Relaxed structures from a DFT study of Si substituting for Al at the Σ3 (111)[1-10] symmetric tilt grain boundary in CsCl-type IrAl

They can include metastable forms and reference structures, such as a clean host or a free molecule. Learned potentials proposed many of the starting structures, and made any amorphous part.

A periodic cell (Al63Ir64Si), relaxed in r2SCAN:
128
Lattice="11.9744 0 0 0 11.9744 0 0 0 11.9744" pbc="T T T"
Ir 0.025 0.026 0.027
Ir 2.966 0.026 0.027
Ir 0.025 2.967 0.027
Ir 2.966 2.967 0.027
Ir 5.983 2.995 -0.001
Ir 8.983 2.995 -0.001
Ir 2.994 5.984 -0.001
Ir 5.985 5.986 0.001
Ir 8.981 5.986 0.001
Ir 11.972 5.984 -0.001
Ir 2.994 8.984 -0.001
Ir 5.985 8.982 0.001
Ir 8.981 8.982 0.001
Ir 11.972 8.984 -0.001
Ir 5.983 11.973 -0.001
Ir 8.983 11.973 -0.001
Si 1.496 1.496 1.497
Al 4.519 1.497 1.498
Al 7.483 1.497 1.497
Al 10.447 1.496 1.497
Al 1.496 4.52 1.497
Al 4.488 4.489 1.497
Al 7.483 4.492 1.497
Al 10.478 4.489 1.497
Al 1.496 7.484 1.497
Al 4.49 7.484 1.497
Al 7.483 7.484 1.497
Al 10.475 7.484 1.497
Al 1.496 10.448 1.497
Al 4.488 10.479 1.498
Al 7.483 10.476 1.497
Al 10.478 10.479 1.497
Ir 0.025 0.026 2.968
Ir 2.966 0.026 2.968
Ir 0.025 2.967 2.967
Ir 2.966 2.967 2.968
Ir 5.983 2.995 2.996
Ir 8.983 2.995 2.996
Ir 2.994 5.983 2.996
Ir 5.985 5.986 2.994
Ir 8.981 5.986 2.994
Ir 11.972 5.984 2.996
Ir 2.994 8.984 2.995
Ir 5.985 8.982 2.994
Ir 8.981 8.982 2.994
Ir 11.972 8.984 2.995
Ir 5.983 11.973 2.996
Ir 8.983 11.973 2.996
Al 1.496 1.497 4.519
Al 4.488 1.497 4.489
Al 7.483 1.497 4.492
Al 10.478 1.496 4.489
Al 1.496 4.489 4.489
Al 4.487 4.488 4.488
Al 7.483 4.492 4.493
Al 10.479 4.487 4.488
Al 1.496 7.484 4.492
Al 4.491 7.484 4.493
Al 7.483 7.484 4.491
Al 10.475 7.484 4.493
Al 1.496 10.479 4.489
Al 4.486 10.48 4.488
Al 7.483 10.475 4.493
Al 10.479 10.48 4.488
Ir 5.985 0 5.987
Ir 8.981 0 5.986
Ir 2.994 2.995 5.984
Ir 5.985 2.993 5.987
Ir 8.981 2.993 5.987
Ir 11.972 2.995 5.984
Ir -0.001 5.986 5.987
Ir 2.992 5.986 5.986
Ir 5.986 5.987 5.988
Ir 8.98 5.987 5.988
Ir -0.001 8.982 5.987
Ir 2.992 8.982 5.987
Ir 5.986 8.981 5.988
Ir 8.98 8.981 5.988
Ir 2.994 11.973 5.984
Ir 11.972 11.973 5.984
Al 1.496 1.497 7.485
Al 4.49 1.497 7.485
Al 7.483 1.496 7.485
Al 10.476 1.496 7.485
Al 1.496 4.491 7.485
Al 4.491 4.492 7.485
Al 7.483 4.49 7.485
Al 10.475 4.492 7.485
Al 1.496 7.484 7.485
Al 4.489 7.484 7.485
Al 7.483 7.484 7.485
Al 10.477 7.484 7.485
Al 1.496 10.476 7.485
Al 4.491 10.476 7.484
Al 7.483 10.478 7.485
Al 10.475 10.476 7.484
Ir 5.985 0 8.982
Ir 8.981 0 8.982
Ir 2.994 2.995 8.985
Ir 5.985 2.993 8.982
Ir 8.981 2.993 8.983
Ir 11.972 2.995 8.985
Ir -0.001 5.986 8.983
Ir 2.992 5.986 8.983
Ir 5.986 5.987 8.981
Ir 8.98 5.987 8.981
Ir -0.001 8.982 8.982
Ir 2.992 8.982 8.983
Ir 5.986 8.981 8.981
Ir 8.98 8.981 8.981
Ir 2.994 11.973 8.984
Ir 11.972 11.973 8.985
Al 1.496 1.496 10.449
Al 4.487 1.497 10.48
Al 7.483 1.496 10.477
Al 10.478 1.496 10.48
Al 1.496 4.489 10.48
Al 4.486 4.487 10.481
Al 7.483 4.492 10.476
Al 10.48 4.488 10.481
Al 1.496 7.484 10.477
Al 4.491 7.484 10.476
Al 7.483 7.484 10.478
Al 10.475 7.484 10.476
Al 1.496 10.479 10.48
Al 4.486 10.48 10.481
Al 7.483 10.476 10.476
Al 10.479 10.48 10.481

A periodic cell (Al63Ir64Si), relaxed in r2SCAN with the first 20 atoms held:
128
Lattice="8.4672 0 0 4.2336 7.3328 0 0 0 28.9184" pbc="T T T"
Al 3.175 0.611 0
Al 7.409 0.611 0
Al 5.292 4.277 0
Al 9.526 4.277 0
Ir 3.175 3.055 1.289
Ir 7.409 3.055 1.289
Ir 5.292 6.722 1.289
Ir 9.526 6.722 1.289
Al 1.058 1.833 1.959
Al 5.292 1.833 1.959
Al 3.175 5.5 1.959
Al 7.409 5.5 1.959
Al 1.058 1.833 26.959
Al 5.292 1.833 26.959
Al 3.175 5.5 26.959
Al 7.409 5.5 26.959
Ir 3.175 3.055 27.63
Ir 7.409 3.055 27.63
Ir 5.292 6.722 27.63
Ir 9.526 6.722 27.63
Ir 3.175 0.611 2.97
Ir 7.408 0.612 2.97
Ir 5.292 4.278 2.97
Ir 9.525 4.278 2.97
Al 3.176 3.057 3.785
Al 7.409 3.057 3.785
Al 5.292 6.723 3.785
Al 9.526 6.723 3.786
Ir 1.059 1.835 4.663
Ir 5.292 1.835 4.664
Ir 3.176 5.501 4.664
Ir 7.409 5.501 4.664
Al 3.176 0.613 5.49
Al 7.409 0.613 5.49
Al 5.293 4.279 5.491
Al 9.526 4.28 5.49
Ir 3.176 3.058 6.38
Ir 7.41 3.058 6.38
Ir 5.293 6.724 6.38
Ir 9.527 6.724 6.382
Al 1.06 1.836 7.23
Al 5.293 1.835 7.231
Al 3.176 5.503 7.231
Al 7.411 5.503 7.231
Ir 3.176 0.615 8.084
Ir 7.412 0.615 8.084
Ir 5.294 4.28 8.088
Ir 9.527 4.279 8.084
Al 3.176 3.058 8.966
Al 7.412 3.058 8.965
Al 5.294 6.727 8.965
Al 9.528 6.725 8.98
Ir 1.061 1.837 9.825
Ir 5.295 1.835 9.805
Ir 7.414 5.505 9.805
Ir 11.643 5.505 9.805
Al 3.197 0.604 10.658
Al 7.393 0.604 10.658
Al 5.295 4.281 10.68
Al 9.528 4.303 10.658
Ir 3.164 3.051 11.476
Ir 7.426 3.052 11.476
Ir 5.295 6.742 11.476
Ir 9.529 6.726 11.551
Si 1.061 1.837 12.46
Al 5.295 1.836 12.52
Al 7.413 5.504 12.521
Al 11.644 5.504 12.52
Ir 3.079 0.673 13.14
Ir 7.512 0.673 13.14
Ir 9.529 4.167 13.14
Ir 5.295 4.282 13.164
Al 3.194 3.067 14.501
Al 7.407 3.068 14.502
Al 5.301 6.715 14.502
Al 9.534 6.727 14.473
Ir 3.193 0.608 15.742
Ir 7.403 0.607 15.742
Ir 9.532 4.295 15.743
Ir 5.298 4.281 15.757
Al 1.063 1.836 16.405
Al 5.297 1.832 16.422
Al 7.418 5.505 16.422
Al 11.644 5.505 16.422
Ir 3.18 3.058 17.423
Ir 7.415 3.058 17.423
Ir 5.298 6.725 17.423
Ir 9.532 6.725 17.435
Al 3.18 0.614 18.239
Al 7.415 0.614 18.239
Al 5.297 4.28 18.248
Al 9.531 4.28 18.239
Ir 1.063 1.836 19.116
Ir 5.297 1.837 19.121
Ir 3.181 5.501 19.12
Ir 7.413 5.501 19.121
Al 3.179 3.057 19.949
Al 7.414 3.057 19.949
Al 5.296 6.724 19.949
Al 9.53 6.724 19.951
Ir 3.179 0.613 20.835
Ir 7.413 0.613 20.835
Ir 5.296 4.279 20.838
Ir 9.53 4.279 20.835
Al 1.062 1.835 21.687
Al 5.295 1.835 21.689
Al 3.179 5.501 21.689
Al 7.412 5.501 21.689
Ir 3.178 3.056 22.541
Ir 7.412 3.056 22.541
Ir 5.295 6.723 22.541
Ir 9.528 6.723 22.541
Al 3.177 0.612 23.427
Al 7.411 0.612 23.427
Al 5.294 4.278 23.428
Al 9.528 4.278 23.427
Ir 1.06 1.834 24.257
Ir 5.294 1.834 24.257
Ir 3.177 5.5 24.257
Ir 7.41 5.5 24.257
Al 3.176 3.056 25.134
Al 7.41 3.056 25.134
Al 5.293 6.722 25.134
Al 9.527 6.722 25.134
Ir 3.176 0.611 25.949
Ir 7.409 0.611 25.949
Ir 5.292 4.278 25.95
Ir 9.526 4.278 25.949

A periodic cell (Al63Ir64Si), relaxed in r2SCAN with the first 20 atoms held:
128
Lattice="8.4672 0 0 4.2336 7.3328 0 0 0 28.9184" pbc="T T T"
Al 3.175 0.611 0
Al 7.409 0.611 0
Al 5.292 4.277 0
Al 9.526 4.277 0
Ir 3.175 3.055 1.289
Ir 7.409 3.055 1.289
Ir 5.292 6.722 1.289
Ir 9.526 6.722 1.289
Al 1.058 1.833 1.959
Al 5.292 1.833 1.959
Al 3.175 5.5 1.959
Al 7.409 5.5 1.959
Al 1.058 1.833 26.959
Al 5.292 1.833 26.959
Al 3.175 5.5 26.959
Al 7.409 5.5 26.959
Ir 3.175 3.055 27.63
Ir 7.409 3.055 27.63
Ir 5.292 6.722 27.63
Ir 9.526 6.722 27.63
Ir 3.175 0.612 2.968
Ir 7.408 0.612 2.968
Ir 5.291 4.279 2.967
Ir 9.525 4.279 2.967
Al 3.175 3.058 3.783
Al 7.409 3.058 3.784
Al 5.292 6.724 3.784
Al 9.525 6.724 3.784
Ir 5.292 1.837 4.66
Ir 9.525 1.837 4.659
Ir 7.409 5.503 4.66
Ir 11.642 5.503 4.659
Al 3.175 0.615 5.488
Al 7.409 0.615 5.489
Al 5.293 4.282 5.488
Al 9.525 4.282 5.488
Ir 3.176 3.061 6.374
Ir 7.409 3.062 6.375
Ir 5.293 6.727 6.375
Ir 9.525 6.727 6.375
Al 5.294 1.839 7.224
Al 9.525 1.839 7.224
Al 7.409 5.506 7.229
Al 11.643 5.507 7.224
Ir 3.176 0.618 8.08
Ir 7.409 0.618 8.078
Ir 5.293 4.285 8.08
Ir 9.526 4.285 8.08
Al 3.176 3.063 8.954
Al 7.41 3.064 8.967
Al 5.294 6.73 8.967
Al 9.526 6.73 8.967
Ir 5.298 1.839 9.791
Ir 9.522 1.839 9.792
Ir 7.41 5.509 9.801
Ir 11.644 5.514 9.791
Al 3.177 0.619 10.67
Al 7.41 0.621 10.672
Al 5.295 4.288 10.67
Al 9.526 4.288 10.669
Ir 3.177 3.066 11.449
Ir 7.41 3.073 11.499
Ir 5.3 6.729 11.499
Ir 9.52 6.729 11.498
Al 5.303 1.839 12.473
Al 9.517 1.839 12.474
Al 7.41 5.511 12.529
Al 11.643 5.523 12.472
Ir 7.41 0.624 13.168
Ir 3.177 0.685 13.163
Ir 5.24 4.261 13.162
Ir 9.578 4.262 13.162
Si 3.185 3.064 14.448
Al 7.419 3.063 14.46
Al 5.302 6.728 14.459
Al 9.535 6.727 14.459
Ir 7.417 0.605 15.75
Ir 3.184 0.662 15.756
Ir 5.25 4.242 15.756
Ir 9.586 4.241 15.756
Al 1.057 1.823 16.445
Al 5.308 1.823 16.446
Al 3.183 5.505 16.445
Al 7.417 5.495 16.389
Ir 7.417 3.058 17.42
Ir 5.305 6.714 17.42
Ir 9.527 6.714 17.42
Ir 3.183 3.051 17.47
Al 3.182 0.606 18.249
Al 7.416 0.607 18.247
Al 5.301 4.275 18.248
Al 9.531 4.274 18.248
Ir 1.06 1.827 19.127
Ir 5.303 1.827 19.127
Ir 3.182 5.502 19.127
Ir 7.415 5.496 19.117
Al 3.181 3.052 19.963
Al 7.415 3.053 19.952
Al 5.298 6.718 19.952
Al 9.531 6.718 19.952
Ir 3.18 0.608 20.839
Ir 7.414 0.608 20.84
Ir 5.298 4.275 20.839
Ir 9.53 4.275 20.839
Al 1.062 1.83 21.694
Al 5.298 1.83 21.694
Al 3.18 5.499 21.694
Al 7.413 5.497 21.689
Ir 3.179 3.053 22.545
Ir 7.412 3.054 22.543
Ir 5.296 6.719 22.543
Ir 9.528 6.719 22.543
Al 3.178 0.609 23.43
Al 7.412 0.609 23.429
Al 5.295 4.276 23.43
Al 9.528 4.276 23.43
Ir 1.06 1.832 24.259
Ir 5.294 1.832 24.259
Ir 3.177 5.498 24.259
Ir 7.411 5.498 24.259
Al 3.177 3.054 25.136
Al 7.411 3.055 25.135
Al 5.294 6.721 25.135
Al 9.527 6.721 25.135
Ir 3.176 0.61 25.951
Ir 7.409 0.61 25.95
Ir 5.293 4.277 25.951
Ir 9.526 4.277 25.951

A slab (Al63Ir64Si), relaxed in r2SCAN with the first 20 atoms held:
128
Lattice="8.4672 0 0 4.2336 7.3328 0 0 0 40.12" pbc="T T F"
Al 5.289 1.839 17.598
Al 9.523 1.839 17.598
Al 7.406 5.506 17.598
Al 11.639 5.506 17.598
Ir 3.172 3.061 18.259
Ir 7.406 3.061 18.259
Ir 5.289 6.728 18.259
Ir 9.523 6.728 18.259
Al 3.172 0.617 19.563
Al 7.406 0.617 19.563
Al 5.289 4.283 19.563
Al 9.523 4.283 19.563
Ir 3.172 3.061 20.841
Ir 7.406 3.061 20.841
Ir 5.289 6.728 20.841
Ir 9.523 6.728 20.841
Al 5.289 1.839 21.519
Al 9.523 1.839 21.519
Al 7.406 5.506 21.519
Al 11.639 5.506 21.519
Ir 3.289 0.683 6.524
Ir 7.29 0.683 6.524
Ir 5.29 4.144 6.524
Ir 9.523 4.283 6.503
Al 1.056 1.822 7.045
Al 3.185 5.508 7.046
Al 7.394 5.508 7.046
Si 5.29 1.834 7.11
Ir 5.29 6.724 8.006
Ir 3.173 3.058 8.069
Ir 7.406 3.058 8.069
Ir 9.523 6.725 8.069
Al 3.152 0.601 8.899
Al 7.428 0.601 8.9
Al 5.29 4.304 8.9
Al 9.523 4.279 8.884
Ir 5.29 1.836 9.721
Ir 9.523 1.837 9.76
Ir 7.407 5.502 9.76
Ir 11.639 5.502 9.76
Al 3.175 3.056 10.573
Al 7.404 3.056 10.573
Al 5.29 6.724 10.554
Al 9.523 6.727 10.572
Ir 3.175 0.615 11.479
Ir 7.405 0.615 11.479
Ir 5.29 4.279 11.479
Ir 9.523 4.281 11.481
Al 5.289 1.837 12.317
Al 9.523 1.837 12.321
Al 7.407 5.503 12.321
Al 11.64 5.503 12.321
Ir 3.173 3.059 13.176
Ir 7.405 3.059 13.176
Ir 5.29 6.726 13.172
Ir 9.523 6.726 13.176
Al 3.173 0.615 14.062
Al 7.406 0.615 14.062
Al 5.289 4.282 14.062
Al 9.523 4.282 14.062
Ir 5.289 1.838 14.89
Ir 9.523 1.838 14.889
Ir 7.406 5.505 14.889
Ir 11.64 5.505 14.889
Al 3.173 3.06 15.765
Al 7.406 3.06 15.765
Al 5.289 6.727 15.763
Al 9.523 6.727 15.765
Ir 3.172 0.617 16.581
Ir 7.406 0.617 16.581
Ir 5.289 4.284 16.582
Ir 9.523 4.283 16.581
Ir 3.172 0.616 22.521
Ir 7.406 0.617 22.521
Ir 5.289 4.283 22.521
Ir 9.523 4.283 22.521
Al 3.172 3.059 23.339
Al 7.406 3.059 23.339
Al 5.289 6.726 23.339
Al 9.523 6.726 23.339
Ir 5.289 1.837 24.214
Ir 9.523 1.837 24.214
Ir 7.406 5.503 24.214
Ir 11.639 5.503 24.214
Al 3.172 0.614 25.048
Al 7.406 0.614 25.048
Al 5.289 4.28 25.048
Al 9.523 4.28 25.048
Ir 3.172 3.057 25.925
Ir 7.406 3.057 25.925
Ir 5.289 6.724 25.925
Ir 9.523 6.724 25.925
Al 5.289 1.835 26.792
Al 9.523 1.835 26.792
Al 7.406 5.501 26.792
Al 11.639 5.501 26.792
Ir 3.172 0.611 27.633
Ir 7.406 0.611 27.633
Ir 5.289 4.278 27.633
Ir 9.523 4.278 27.633
Al 3.172 3.055 28.51
Al 7.406 3.055 28.51
Al 5.289 6.722 28.51
Al 9.523 6.722 28.51
Ir 5.289 1.832 29.347
Ir 9.523 1.832 29.347
Ir 7.406 5.498 29.347
Ir 11.639 5.498 29.347
Al 3.172 0.61 30.261
Al 7.406 0.61 30.261
Al 5.289 4.277 30.261
Al 9.523 4.277 30.261
Ir 3.172 3.054 31.019
Ir 7.406 3.054 31.019
Ir 5.289 6.72 31.019
Ir 9.523 6.72 31.019
Al 5.289 1.833 32.158
Al 9.523 1.833 32.159
Al 7.406 5.499 32.159
Al 11.639 5.5 32.159
Ir 3.172 0.611 32.749
Ir 7.405 0.612 32.749
Ir 5.289 4.278 32.749
Ir 9.523 4.278 32.749
Al 3.172 3.052 33.624
Al 7.406 3.052 33.624
Al 5.289 6.719 33.624
Al 9.523 6.718 33.625

A slab (Al63Ir64Si), relaxed in r2SCAN with the first 20 atoms held:
128
Lattice="8.4672 0 0 4.2336 7.3328 0 0 0 40.12" pbc="T T F"
Al 5.289 1.839 17.598
Al 9.523 1.839 17.598
Al 7.406 5.506 17.598
Al 11.639 5.506 17.598
Ir 3.172 3.061 18.259
Ir 7.406 3.061 18.259
Ir 5.289 6.728 18.259
Ir 9.523 6.728 18.259
Al 3.172 0.617 19.563
Al 7.406 0.617 19.563
Al 5.289 4.283 19.563
Al 9.523 4.283 19.563
Ir 3.172 3.061 20.841
Ir 7.406 3.061 20.841
Ir 5.289 6.728 20.841
Ir 9.523 6.728 20.841
Al 5.289 1.839 21.519
Al 9.523 1.839 21.519
Al 7.406 5.506 21.519
Al 11.639 5.506 21.519
Ir 3.172 0.618 6.494
Ir 7.406 0.618 6.494
Ir 5.289 4.285 6.494
Ir 9.523 4.285 6.494
Al 5.289 1.839 7.07
Al 9.523 1.839 7.07
Al 7.406 5.506 7.07
Al 11.64 5.506 7.07
Ir 3.172 3.061 8.055
Ir 7.406 3.061 8.055
Ir 5.289 6.728 8.055
Ir 9.523 6.728 8.055
Al 3.172 0.617 8.882
Al 7.406 0.617 8.882
Al 5.289 4.283 8.882
Al 9.523 4.283 8.882
Ir 5.289 1.839 9.762
Ir 9.523 1.839 9.762
Ir 7.406 5.505 9.762
Ir 11.64 5.505 9.762
Al 3.172 3.061 10.567
Al 7.406 3.061 10.567
Al 5.289 6.727 10.567
Al 9.523 6.727 10.567
Ir 3.172 0.617 11.48
Ir 7.406 0.617 11.48
Ir 5.289 4.283 11.48
Ir 9.523 4.283 11.48
Al 5.289 1.838 12.321
Al 9.523 1.838 12.321
Al 7.406 5.505 12.321
Al 11.64 5.505 12.321
Ir 3.172 3.061 13.176
Ir 7.406 3.061 13.176
Ir 5.289 6.727 13.176
Ir 9.523 6.727 13.176
Al 3.172 0.617 14.061
Al 7.406 0.617 14.061
Al 5.289 4.283 14.061
Al 9.523 4.283 14.061
Ir 5.289 1.839 14.891
Ir 9.523 1.839 14.891
Ir 7.406 5.505 14.891
Ir 11.64 5.505 14.891
Al 3.172 3.061 15.764
Al 7.406 3.061 15.764
Al 5.289 6.727 15.764
Al 9.523 6.727 15.764
Ir 3.172 0.618 16.582
Ir 7.406 0.618 16.582
Ir 5.289 4.284 16.582
Ir 9.523 4.284 16.582
Ir 3.172 0.617 22.522
Ir 7.406 0.617 22.522
Ir 5.289 4.284 22.521
Ir 9.522 4.284 22.522
Al 3.172 3.06 23.338
Al 7.406 3.06 23.339
Al 5.289 6.726 23.339
Al 9.523 6.726 23.339
Ir 5.289 1.838 24.215
Ir 9.522 1.838 24.215
Ir 7.406 5.505 24.215
Ir 11.639 5.505 24.215
Al 3.172 0.615 25.047
Al 7.406 0.615 25.049
Al 5.289 4.282 25.047
Al 9.522 4.282 25.047
Ir 3.172 3.059 25.925
Ir 7.406 3.059 25.928
Ir 5.289 6.725 25.927
Ir 9.522 6.725 25.927
Al 5.29 1.835 26.79
Al 9.522 1.835 26.79
Al 7.406 5.502 26.792
Al 11.639 5.503 26.79
Ir 3.172 0.613 27.635
Ir 7.405 0.613 27.638
Ir 5.289 4.279 27.635
Ir 9.522 4.279 27.635
Al 3.172 3.057 28.499
Al 7.405 3.057 28.512
Al 5.289 6.723 28.512
Al 9.522 6.723 28.512
Ir 7.405 5.499 29.349
Ir 5.289 1.832 29.351
Ir 9.522 1.832 29.351
Ir 11.639 5.5 29.351
Al 3.172 0.61 30.258
Al 7.405 0.611 30.266
Al 5.29 4.278 30.258
Al 9.521 4.278 30.258
Ir 3.172 3.054 31.024
Ir 7.405 3.066 31.031
Ir 5.298 6.715 31.031
Ir 9.512 6.715 31.031
Al 5.303 1.827 32.137
Al 9.508 1.827 32.137
Al 11.639 5.518 32.138
Al 7.405 5.501 32.202
Ir 7.405 0.613 32.76
Ir 3.172 0.658 32.755
Ir 5.248 4.256 32.754
Ir 9.562 4.256 32.754
Si 3.172 3.052 33.506
Al 7.405 3.058 33.623
Al 5.294 6.715 33.624
Al 9.517 6.715 33.624

A slab (Al63Ir64Si), relaxed in r2SCAN with the first 20 atoms held:
128
Lattice="8.4672 0 0 4.2336 7.3328 0 0 0 40.12" pbc="T T F"
Al 5.289 1.839 17.598
Al 9.523 1.839 17.598
Al 7.406 5.506 17.598
Al 11.639 5.506 17.598
Ir 3.172 3.061 18.259
Ir 7.406 3.061 18.259
Ir 5.289 6.728 18.259
Ir 9.523 6.728 18.259
Al 3.172 0.617 19.563
Al 7.406 0.617 19.563
Al 5.289 4.283 19.563
Al 9.523 4.283 19.563
Ir 3.172 3.061 20.841
Ir 7.406 3.061 20.841
Ir 5.289 6.728 20.841
Ir 9.523 6.728 20.841
Al 5.289 1.839 21.519
Al 9.523 1.839 21.519
Al 7.406 5.506 21.519
Al 11.639 5.506 21.519
Ir 3.171 0.625 6.493
Ir 7.404 0.624 6.493
Ir 5.288 4.291 6.493
Ir 9.521 4.291 6.493
Al 5.288 1.845 7.069
Al 9.521 1.845 7.069
Al 7.404 5.512 7.069
Al 11.638 5.512 7.069
Ir 3.171 3.067 8.054
Ir 7.404 3.067 8.054
Ir 5.288 6.734 8.054
Ir 9.521 6.734 8.054
Al 3.171 0.622 8.881
Al 7.404 0.622 8.881
Al 5.288 4.289 8.881
Al 9.521 4.289 8.881
Ir 5.288 1.845 9.761
Ir 9.521 1.845 9.761
Ir 7.404 5.511 9.761
Ir 11.638 5.511 9.761
Al 3.171 3.066 10.567
Al 7.405 3.066 10.567
Al 5.288 6.732 10.567
Al 9.521 6.732 10.567
Ir 3.171 0.621 11.479
Ir 7.405 0.621 11.479
Ir 5.288 4.288 11.479
Ir 9.521 4.288 11.479
Al 5.288 1.843 12.321
Al 9.522 1.843 12.321
Al 7.405 5.509 12.321
Al 11.638 5.509 12.321
Ir 3.171 3.064 13.176
Ir 7.405 3.064 13.176
Ir 5.288 6.731 13.176
Ir 9.522 6.731 13.176
Al 3.171 0.62 14.061
Al 7.405 0.62 14.061
Al 5.288 4.286 14.061
Al 9.522 4.286 14.061
Ir 5.288 1.842 14.89
Ir 9.522 1.842 14.89
Ir 7.405 5.508 14.89
Ir 11.639 5.508 14.89
Al 3.172 3.063 15.764
Al 7.405 3.063 15.764
Al 5.289 6.729 15.764
Al 9.522 6.729 15.764
Ir 3.172 0.619 16.582
Ir 7.406 0.619 16.582
Ir 5.289 4.285 16.582
Ir 9.522 4.285 16.582
Ir 3.171 0.616 22.52
Ir 7.406 0.616 22.52
Ir 5.288 4.282 22.519
Ir 9.522 4.282 22.52
Al 3.171 3.058 23.339
Al 7.405 3.058 23.339
Al 5.288 6.725 23.339
Al 9.522 6.725 23.338
Ir 5.288 1.837 24.211
Ir 9.521 1.836 24.214
Ir 7.404 5.502 24.211
Ir 11.639 5.502 24.211
Al 3.171 0.612 25.046
Al 7.404 0.612 25.046
Al 5.287 4.279 25.047
Al 9.521 4.279 25.046
Ir 3.171 3.056 25.925
Ir 7.403 3.056 25.925
Ir 5.287 6.72 25.925
Ir 9.521 6.722 25.918
Al 5.287 1.831 26.788
Al 9.52 1.832 26.797
Al 7.405 5.499 26.788
Al 11.636 5.499 26.788
Ir 3.176 0.604 27.626
Ir 7.396 0.604 27.626
Ir 5.286 4.274 27.639
Ir 9.52 4.283 27.626
Al 3.168 3.051 28.509
Al 7.404 3.051 28.51
Al 5.286 6.719 28.509
Al 9.52 6.718 28.514
Ir 5.286 1.814 29.349
Ir 9.519 1.827 29.314
Ir 7.415 5.501 29.349
Ir 11.624 5.501 29.349
Al 3.143 0.621 30.255
Al 7.428 0.621 30.255
Al 9.519 4.244 30.255
Al 5.285 4.272 30.253
Ir 3.178 3.055 31.014
Ir 7.393 3.055 31.014
Ir 5.285 6.702 31.013
Ir 9.519 6.717 31.064
Al 5.285 1.814 32.117
Al 7.416 5.504 32.115
Al 11.622 5.504 32.115
Ir 3.089 0.652 32.748
Ir 7.481 0.652 32.748
Ir 9.519 4.183 32.749
Ir 5.285 4.273 32.748
Si 9.519 1.832 32.966
Al 3.271 3.105 33.616
Al 7.299 3.105 33.616
Al 5.285 6.6 33.615
Al 9.519 6.713 33.615
